Relaxed structures from a DFT study of the etch step (*O)3Si(OH) + HF(g) → (*O)2SiF(OH) + *OH (HF breaking the Si-O back bond, with a neighbouring group of the surface as the proton's relay) on amorphous SiO2 with 4.1 OH per nm²

They can include metastable forms and reference structures, such as a clean host or a free molecule. Learned potentials proposed many of the starting structures, and made any amorphous part.

A slab (FH13O60Si29), relaxed in r2SCAN+rVV10 with the first 34 atoms held:
103
Lattice="12.0481 0 0 -0.1842 12.0409 0 0 0 25" pbc="T T F"
H 6.495 8.504 6
H 1.397 2.37 6.221
H 5.891 4.253 6.189
H 11.44 11.547 6.236
O 0.269 11.59 6.618
O 0.771 2.226 6.933
O 8.161 3.645 7.092
H 10.634 4.226 7.212
Si 6.606 3.958 7.436
Si 6.571 8.685 7.449
Si 0.771 0.764 7.654
O 7.192 10.182 7.744
H 2.94 4.14 7.884
Si 9.444 3.98 8.027
O 5.941 2.668 8.148
O 7.549 7.546 8.092
O 5.076 8.57 8.086
O 2.237 0.405 8.21
O 6.488 5.182 8.481
O 9.145 0.083 8.704
O 11.695 0.874 8.784
O 9.067 5.368 8.81
O 3.884 10.753 8.875
O 9.703 2.679 8.951
Si 7.654 6.183 8.968
Si 7.948 10.878 9
Si 3.326 0.06 9.346
Si 10.2 1.178 9.301
Si 4.285 9.267 9.312
O 8.806 9.659 9.647
O 2.968 8.441 9.835
O 6.863 11.426 10.101
O 5.329 9.28 10.562
O 2.308 11.819 10.685
Si 2.952 4.27 9.352
O 2.981 5.867 9.494
Si 5.347 2.516 9.646
O 4.482 1.149 9.659
O 4.323 3.704 10.002
O 1.722 3.583 10.189
O 7.352 6.432 10.542
Si 2.869 7.022 10.589
O 6.591 2.659 10.676
O 10.274 1.039 10.903
Si 9.256 9.499 11.199
O 1.454 6.787 11.345
O 10.803 9.879 11.398
O 4.167 7.04 11.574
Si 1.279 3.249 11.725
O 9.013 8.006 11.736
Si 7.143 11.516 11.711
O 11.717 3.072 11.782
O 9.046 3.137 11.9
Si 4.985 8.415 11.918
Si 10.382 2.193 12.039
Si 7.542 2.51 11.973
Si 7.68 7.115 11.967
Si 2.041 0.268 12.147
O 8.339 10.504 12.07
O 7.82 0.937 12.152
O 2.022 1.893 12.244
O 0.356 11.759 12.301
O 6.44 8.04 12.478
O 1.68 4.523 12.674
Si 11.643 10.388 12.673
O 5.915 11.245 12.736
Si 1.219 6.081 12.788
O 4.01 9.249 12.892
O 0.606 9.194 13.074
O 7.955 6.101 13.186
O 6.782 3.058 13.29
O 2.777 11.605 13.278
O 11.744 6.158 13.357
O 10.439 1.479 13.482
O 2.06 7.038 13.817
O 10.682 10.835 13.904
Si 3.432 10.294 13.982
Si 1.31 8.409 14.317
Si 6.004 11.415 14.377
Si 10.75 0.293 14.536
O 6.27 0.93 14.796
Si 6.691 2.477 14.794
Si 8.189 6.536 14.752
Si 11.253 6.613 14.861
O 9.723 7.062 14.856
O 2.368 9.476 14.914
O 4.62 10.803 14.937
O 7.22 10.548 14.988
H 7.245 8.592 15.088
H 8.049 11.016 15.218
O 0.078 0.75 15.267
O 7.166 7.646 15.287
O 0.142 7.885 15.317
F 8.179 2.506 15.413
O 9.5 0.129 15.576
O 5.712 3.321 15.737
O 7.921 5.229 15.683
H 9.079 0.956 15.842
H 6.047 4.204 15.943
H 8.668 4.656 15.873
O 11.341 5.37 15.901
H 0.413 0.207 15.984
H 0.131 4.928 16.053
